Relaxed structures from a DFT study of Si3N4 (P63/m); β-Si3N4-type structure, in compression along [10-10]

They can include metastable forms, forms that only their symmetry keeps from distorting, and reference structures, such as a clean host or a free molecule. Many lattices were held, and may come from another functional.

The crystal (Si3N4), relaxed in r2SCAN with its compressive strain held at 0.8% and its other strains free:
{"group": "P2_1/m", "cell": {"a": 7.564, "b": 2.907, "c": 7.564, "beta": 119.43}, "sites": [["N", "2e", 0.0306, 0.75, 0.7026], ["N", "2e", 0.3006, 0.75, 0.3319], ["N", "2e", 0.3308, 0.25, 0.0319], ["N", "2e", 0.3327, 0.25, 0.6672], ["Si", "2e", 0.1744, 0.25, 0.7708], ["Si", "2e", 0.2315, 0.25, 0.4069], ["Si", "2e", 0.4073, 0.75, 0.1756]]}

The crystal (Si3N4), relaxed in r2SCAN with its compressive strain held at 2% and its other strains free:
{"group": "P2_1/m", "cell": {"a": 7.505, "b": 2.911, "c": 7.508, "beta": 118.57}, "sites": [["N", "2e", 0.0295, 0.75, 0.7053], ["N", "2e", 0.3031, 0.75, 0.3345], ["N", "2e", 0.3315, 0.25, 0.0329], ["N", "2e", 0.3316, 0.25, 0.6679], ["Si", "2e", 0.1728, 0.25, 0.7734], ["Si", "2e", 0.2328, 0.25, 0.4082], ["Si", "2e", 0.4094, 0.75, 0.1759]]}

The crystal (Si3N4), relaxed in r2SCAN with its compressive strain held at 4% and its other strains free:
{"group": "P2_1/m", "cell": {"a": 7.406, "b": 2.919, "c": 7.414, "beta": 117.09}, "sites": [["N", "2e", 0.1673, 0.75, 0.4651], ["N", "2e", 0.1704, 0.75, 0.8306], ["N", "2e", 0.1927, 0.25, 0.1609], ["N", "2e", 0.4725, 0.25, 0.7895], ["Si", "2e", 0.0871, 0.25, 0.3234], ["Si", "2e", 0.2651, 0.75, 0.0897], ["Si", "2e", 0.3301, 0.75, 0.7221]]}

The crystal (Si3N4), relaxed in r2SCAN with its compressive strain held at 6% and its other strains free:
{"group": "P2_1/m", "cell": {"a": 7.307, "b": 2.928, "c": 7.324, "beta": 115.59}, "sites": [["N", "2e", 0.0252, 0.75, 0.7169], ["N", "2e", 0.3116, 0.75, 0.3438], ["N", "2e", 0.3269, 0.25, 0.6707], ["N", "2e", 0.3341, 0.25, 0.0372], ["Si", "2e", 0.1667, 0.25, 0.7832], ["Si", "2e", 0.2367, 0.25, 0.4122], ["Si", "2e", 0.4168, 0.75, 0.1773]]}

The crystal (Si3N4), relaxed in r2SCAN with its compressive strain held at 8% and its other strains free:
{"group": "P2_1/m", "cell": {"a": 7.208, "b": 2.938, "c": 7.235, "beta": 114.04}, "sites": [["N", "2e", 0.1639, 0.75, 0.96], ["N", "2e", 0.1766, 0.75, 0.3281], ["N", "2e", 0.1839, 0.25, 0.6511], ["N", "2e", 0.4773, 0.25, 0.2752], ["Si", "2e", 0.0786, 0.25, 0.8216], ["Si", "2e", 0.2617, 0.75, 0.5861], ["Si", "2e", 0.3366, 0.75, 0.2104]]}

The crystal (Si3N4), relaxed in r2SCAN with its compressive strain held at 10% and its other strains free:
{"group": "P2_1/m", "cell": {"a": 7.111, "b": 2.95, "c": 7.143, "beta": 112.51}, "sites": [["N", "2e", 0.0198, 0.75, 0.735], ["N", "2e", 0.3183, 0.25, 0.6719], ["N", "2e", 0.32, 0.75, 0.3528], ["N", "2e", 0.3397, 0.25, 0.0428], ["Si", "2e", 0.1599, 0.25, 0.7966], ["Si", "2e", 0.239, 0.25, 0.4138], ["Si", "2e", 0.4274, 0.75, 0.1793]]}

The crystal (Si3N4), relaxed in r2SCAN with its compressive strain held at 14% and its other strains free:
{"group": "P2_1/m", "cell": {"a": 6.863, "b": 2.98, "c": 6.995, "beta": 109.62}, "sites": [["N", "2e", 0.033, 0.75, 0.3633], ["N", "2e", 0.2287, 0.75, 0.9895], ["N", "2e", 0.3408, 0.25, 0.3312], ["N", "2e", 0.3439, 0.25, 0.7085], ["Si", "2e", 0.1708, 0.25, 0.4631], ["Si", "2e", 0.1904, 0.25, 0.8528], ["Si", "2e", 0.3951, 0.75, 0.2422]]}

The crystal (Si3N4), relaxed in r2SCAN with its compressive strain held at 13% and its other strains free:
{"group": "P2_1/m", "cell": {"a": 6.962, "b": 2.972, "c": 6.994, "beta": 110.36}, "sites": [["N", "2e", 0.0424, 0.75, 0.3539], ["N", "2e", 0.2399, 0.75, 0.9859], ["N", "2e", 0.3352, 0.25, 0.698], ["N", "2e", 0.3507, 0.25, 0.3268], ["Si", "2e", 0.1775, 0.25, 0.447], ["Si", "2e", 0.1911, 0.25, 0.8472], ["Si", "2e", 0.4048, 0.75, 0.2396]]}

The crystal (Si3N4), relaxed in r2SCAN with its compressive strain held at 12% and its other strains free:
{"group": "P2_1/m", "cell": {"a": 7.025, "b": 2.964, "c": 7.033, "beta": 111.05}, "sites": [["N", "2e", 0.1528, 0.75, 0.4559], ["N", "2e", 0.1759, 0.25, 0.1465], ["N", "2e", 0.1906, 0.75, 0.8311], ["N", "2e", 0.4836, 0.25, 0.7501], ["Si", "2e", 0.0622, 0.25, 0.3208], ["Si", "2e", 0.2609, 0.75, 0.0902], ["Si", "2e", 0.3442, 0.75, 0.6951]]}

The crystal (Si3N4), relaxed in PBEsol with its compressive strain held at 0.8% and its other strains free:
{"group": "P2_1/m", "cell": {"a": 7.59, "b": 2.914, "c": 7.59, "beta": 119.43}, "sites": [["N", "2e", 0.0289, 0.75, 0.7013], ["N", "2e", 0.302, 0.75, 0.3315], ["N", "2e", 0.3306, 0.25, 0.0302], ["N", "2e", 0.3326, 0.25, 0.6672], ["Si", "2e", 0.1728, 0.25, 0.7691], ["Si", "2e", 0.2334, 0.25, 0.4072], ["Si", "2e", 0.4078, 0.75, 0.1741]]}

The crystal (Si3N4), relaxed in PBEsol with its compressive strain held at 2% and its other strains free:
{"group": "P2_1/m", "cell": {"a": 7.531, "b": 2.919, "c": 7.532, "beta": 118.56}, "sites": [["N", "2e", 0.0278, 0.75, 0.7042], ["N", "2e", 0.3046, 0.75, 0.3341], ["N", "2e", 0.3314, 0.25, 0.6679], ["N", "2e", 0.3315, 0.25, 0.0312], ["Si", "2e", 0.1711, 0.25, 0.7716], ["Si", "2e", 0.2347, 0.25, 0.4084], ["Si", "2e", 0.41, 0.75, 0.1744]]}

The crystal (Si3N4), relaxed in PBEsol with its compressive strain held at 4% and its other strains free:
{"group": "P2_1/m", "cell": {"a": 7.432, "b": 2.927, "c": 7.439, "beta": 117.07}, "sites": [["N", "2e", 0.0258, 0.75, 0.7099], ["N", "2e", 0.3091, 0.75, 0.3386], ["N", "2e", 0.329, 0.25, 0.669], ["N", "2e", 0.333, 0.25, 0.0332], ["Si", "2e", 0.1682, 0.25, 0.7764], ["Si", "2e", 0.2369, 0.25, 0.4103], ["Si", "2e", 0.414, 0.75, 0.1749]]}

The crystal (Si3N4), relaxed in PBEsol with its compressive strain held at 6% and its other strains free:
{"group": "P2_1/m", "cell": {"a": 7.334, "b": 2.937, "c": 7.348, "beta": 115.56}, "sites": [["N", "2e", 0.0235, 0.75, 0.7168], ["N", "2e", 0.3138, 0.75, 0.3435], ["N", "2e", 0.326, 0.25, 0.6703], ["N", "2e", 0.3347, 0.25, 0.0355], ["Si", "2e", 0.1649, 0.25, 0.7819], ["Si", "2e", 0.2389, 0.25, 0.4121], ["Si", "2e", 0.4184, 0.75, 0.1756]]}

The crystal (Si3N4), relaxed in PBEsol with its compressive strain held at 8% and its other strains free:
{"group": "P2_1/m", "cell": {"a": 7.235, "b": 2.947, "c": 7.257, "beta": 114.03}, "sites": [["N", "2e", 0.0207, 0.75, 0.7256], ["N", "2e", 0.3184, 0.75, 0.3478], ["N", "2e", 0.3217, 0.25, 0.6707], ["N", "2e", 0.3375, 0.25, 0.0381], ["Si", "2e", 0.1614, 0.25, 0.7884], ["Si", "2e", 0.2403, 0.25, 0.4128], ["Si", "2e", 0.4238, 0.75, 0.1764]]}

The crystal (Si3N4), relaxed in PBEsol with its compressive strain held at 10% and its other strains free:
{"group": "P2_1/m", "cell": {"a": 7.145, "b": 2.96, "c": 7.155, "beta": 112.53}, "sites": [["N", "2e", 0.0176, 0.75, 0.739], ["N", "2e", 0.3142, 0.25, 0.669], ["N", "2e", 0.3231, 0.75, 0.3505], ["N", "2e", 0.3435, 0.25, 0.0404], ["Si", "2e", 0.1577, 0.25, 0.7964], ["Si", "2e", 0.2409, 0.25, 0.4107], ["Si", "2e", 0.4326, 0.75, 0.1771]]}

The crystal (Si3N4), relaxed in PBEsol with its compressive strain held at 12% and its other strains free:
{"group": "P2_1/m", "cell": {"a": 7.029, "b": 2.975, "c": 7.069, "beta": 111.13}, "sites": [["N", "2e", 0.0396, 0.75, 0.854], ["N", "2e", 0.2425, 0.75, 0.4865], ["N", "2e", 0.3366, 0.25, 0.1981], ["N", "2e", 0.3486, 0.25, 0.8286], ["Si", "2e", 0.1756, 0.25, 0.9475], ["Si", "2e", 0.1951, 0.25, 0.3476], ["Si", "2e", 0.4039, 0.75, 0.7418]]}

The crystal (Si3N4), relaxed in PBEsol with its compressive strain held at 14% and its other strains free:
{"group": "P2_1/m", "cell": {"a": 6.875, "b": 2.99, "c": 7.028, "beta": 109.63}, "sites": [["N", "2e", 0.0297, 0.75, 0.3651], ["N", "2e", 0.2246, 0.75, 0.9925], ["N", "2e", 0.3394, 0.25, 0.3356], ["N", "2e", 0.3464, 0.25, 0.713], ["Si", "2e", 0.1688, 0.25, 0.4688], ["Si", "2e", 0.1903, 0.25, 0.8562], ["Si", "2e", 0.393, 0.75, 0.245]]}

The crystal (Si3N4), relaxed in PBEsol with its compressive strain held at 11% and its other strains free:
{"group": "P2_1/m", "cell": {"a": 7.095, "b": 2.967, "c": 7.106, "beta": 111.81}, "sites": [["N", "2e", 0.0407, 0.75, 0.3479], ["N", "2e", 0.2529, 0.75, 0.9842], ["N", "2e", 0.3331, 0.25, 0.6909], ["N", "2e", 0.3503, 0.25, 0.3257], ["Si", "2e", 0.1768, 0.25, 0.4388], ["Si", "2e", 0.1994, 0.25, 0.8446], ["Si", "2e", 0.4081, 0.75, 0.2413]]}

The crystal (Si3N4), relaxed in RPBE with its compressive strain held at 0.8% and its other strains free:
{"group": "P2_1/m", "cell": {"a": 7.656, "b": 2.941, "c": 7.657, "beta": 119.44}, "sites": [["N", "2e", 0.0307, 0.75, 0.2031], ["N", "2e", 0.3, 0.75, 0.8314], ["N", "2e", 0.3305, 0.25, 0.532], ["N", "2e", 0.3327, 0.25, 0.1671], ["Si", "2e", 0.1746, 0.25, 0.271], ["Si", "2e", 0.2313, 0.25, 0.9068], ["Si", "2e", 0.4073, 0.75, 0.6757]]}

The crystal (Si3N4), relaxed in RPBE with its compressive strain held at 2% and its other strains free:
{"group": "P2_1/m", "cell": {"a": 7.597, "b": 2.945, "c": 7.598, "beta": 118.58}, "sites": [["N", "2e", 0.0297, 0.75, 0.7058], ["N", "2e", 0.3024, 0.75, 0.3339], ["N", "2e", 0.3313, 0.25, 0.0329], ["N", "2e", 0.3317, 0.25, 0.6679], ["Si", "2e", 0.1729, 0.25, 0.7733], ["Si", "2e", 0.2325, 0.25, 0.4079], ["Si", "2e", 0.4093, 0.75, 0.176]]}

The crystal (Si3N4), relaxed in RPBE with its compressive strain held at 4% and its other strains free:
{"group": "P2_1/m", "cell": {"a": 7.497, "b": 2.954, "c": 7.503, "beta": 117.12}, "sites": [["N", "2e", 0.0279, 0.75, 0.711], ["N", "2e", 0.3064, 0.75, 0.338], ["N", "2e", 0.3297, 0.25, 0.6689], ["N", "2e", 0.3326, 0.25, 0.0347], ["Si", "2e", 0.1702, 0.25, 0.7776], ["Si", "2e", 0.2344, 0.25, 0.4097], ["Si", "2e", 0.4129, 0.75, 0.1764]]}

The crystal (Si3N4), relaxed in RPBE with its compressive strain held at 6% and its other strains free:
{"group": "P2_1/m", "cell": {"a": 7.398, "b": 2.963, "c": 7.41, "beta": 115.6}, "sites": [["N", "2e", 0.0256, 0.75, 0.7171], ["N", "2e", 0.3107, 0.75, 0.3427], ["N", "2e", 0.327, 0.25, 0.6703], ["N", "2e", 0.3342, 0.25, 0.0368], ["Si", "2e", 0.167, 0.25, 0.7828], ["Si", "2e", 0.2364, 0.25, 0.4116], ["Si", "2e", 0.417, 0.75, 0.1771]]}

The crystal (Si3N4), relaxed in RPBE with its compressive strain held at 8% and its other strains free:
{"group": "P2_1/m", "cell": {"a": 7.299, "b": 2.973, "c": 7.318, "beta": 114.09}, "sites": [["N", "2e", 0.023, 0.75, 0.7248], ["N", "2e", 0.3148, 0.75, 0.3469], ["N", "2e", 0.3234, 0.25, 0.6709], ["N", "2e", 0.3365, 0.25, 0.0392], ["Si", "2e", 0.1637, 0.25, 0.7886], ["Si", "2e", 0.2377, 0.25, 0.4124], ["Si", "2e", 0.4219, 0.75, 0.1777]]}

The crystal (Si3N4), relaxed in RPBE with its compressive strain held at 10% and its other strains free:
{"group": "P2_1/m", "cell": {"a": 7.202, "b": 2.985, "c": 7.222, "beta": 112.57}, "sites": [["N", "2e", 0.02, 0.75, 0.2348], ["N", "2e", 0.3183, 0.25, 0.1705], ["N", "2e", 0.3188, 0.75, 0.8502], ["N", "2e", 0.3402, 0.25, 0.5413], ["Si", "2e", 0.1601, 0.25, 0.2952], ["Si", "2e", 0.2385, 0.25, 0.9118], ["Si", "2e", 0.4281, 0.75, 0.6781]]}

The crystal (Si3N4), relaxed in RPBE with its compressive strain held at 14% and its other strains free:
{"group": "P2_1/m", "cell": {"a": 6.945, "b": 3.015, "c": 7.093, "beta": 109.5}, "sites": [["N", "2e", 0.1546, 0.75, 0.7931], ["N", "2e", 0.1628, 0.75, 0.17], ["N", "2e", 0.2683, 0.25, 0.5109], ["N", "2e", 0.4706, 0.25, 0.137], ["Si", "2e", 0.1065, 0.25, 0.2576], ["Si", "2e", 0.3061, 0.75, 0.6473], ["Si", "2e", 0.3311, 0.75, 0.036]]}

The crystal (Si3N4), relaxed in RPBE with its compressive strain held at 13% and its other strains free:
{"group": "P2_1/m", "cell": {"a": 7.03, "b": 3.008, "c": 7.097, "beta": 110.36}, "sites": [["N", "2e", 0.0385, 0.75, 0.3559], ["N", "2e", 0.2407, 0.75, 0.9857], ["N", "2e", 0.3382, 0.25, 0.6985], ["N", "2e", 0.3457, 0.25, 0.3262], ["Si", "2e", 0.1746, 0.25, 0.45], ["Si", "2e", 0.1941, 0.25, 0.8474], ["Si", "2e", 0.4013, 0.75, 0.24]]}

The crystal (Si3N4), relaxed in RPBE with its compressive strain held at 12.75% and its other strains free:
{"group": "P2_1/m", "cell": {"a": 7.058, "b": 3.006, "c": 7.095, "beta": 110.53}, "sites": [["N", "2e", 0.1511, 0.75, 0.6748], ["N", "2e", 0.1648, 0.75, 0.3049], ["N", "2e", 0.2558, 0.25, 0.0151], ["N", "2e", 0.4591, 0.25, 0.6478], ["Si", "2e", 0.0954, 0.25, 0.7605], ["Si", "2e", 0.3056, 0.75, 0.1539], ["Si", "2e", 0.3236, 0.75, 0.5549]]}

The crystal (Si3N4), relaxed in RPBE with its compressive strain held at 12.5% and its other strains free:
{"group": "P2_1/m", "cell": {"a": 7.075, "b": 3.003, "c": 7.103, "beta": 110.71}, "sites": [["N", "2e", 0.1509, 0.75, 0.6755], ["N", "2e", 0.1653, 0.75, 0.3063], ["N", "2e", 0.2538, 0.25, 0.0157], ["N", "2e", 0.4589, 0.25, 0.6489], ["Si", "2e", 0.0946, 0.25, 0.7606], ["Si", "2e", 0.3047, 0.75, 0.1546], ["Si", "2e", 0.3234, 0.75, 0.5567]]}

The crystal (Si3N4), relaxed in RPBE with its compressive strain held at 12% and its other strains free:
{"group": "P2_1/m", "cell": {"a": 7.109, "b": 2.999, "c": 7.12, "beta": 111.07}, "sites": [["N", "2e", 0.042, 0.75, 0.348], ["N", "2e", 0.2509, 0.75, 0.9833], ["N", "2e", 0.3328, 0.25, 0.6905], ["N", "2e", 0.3504, 0.25, 0.3232], ["Si", "2e", 0.1776, 0.25, 0.4391], ["Si", "2e", 0.1971, 0.25, 0.844], ["Si", "2e", 0.4076, 0.75, 0.239]]}
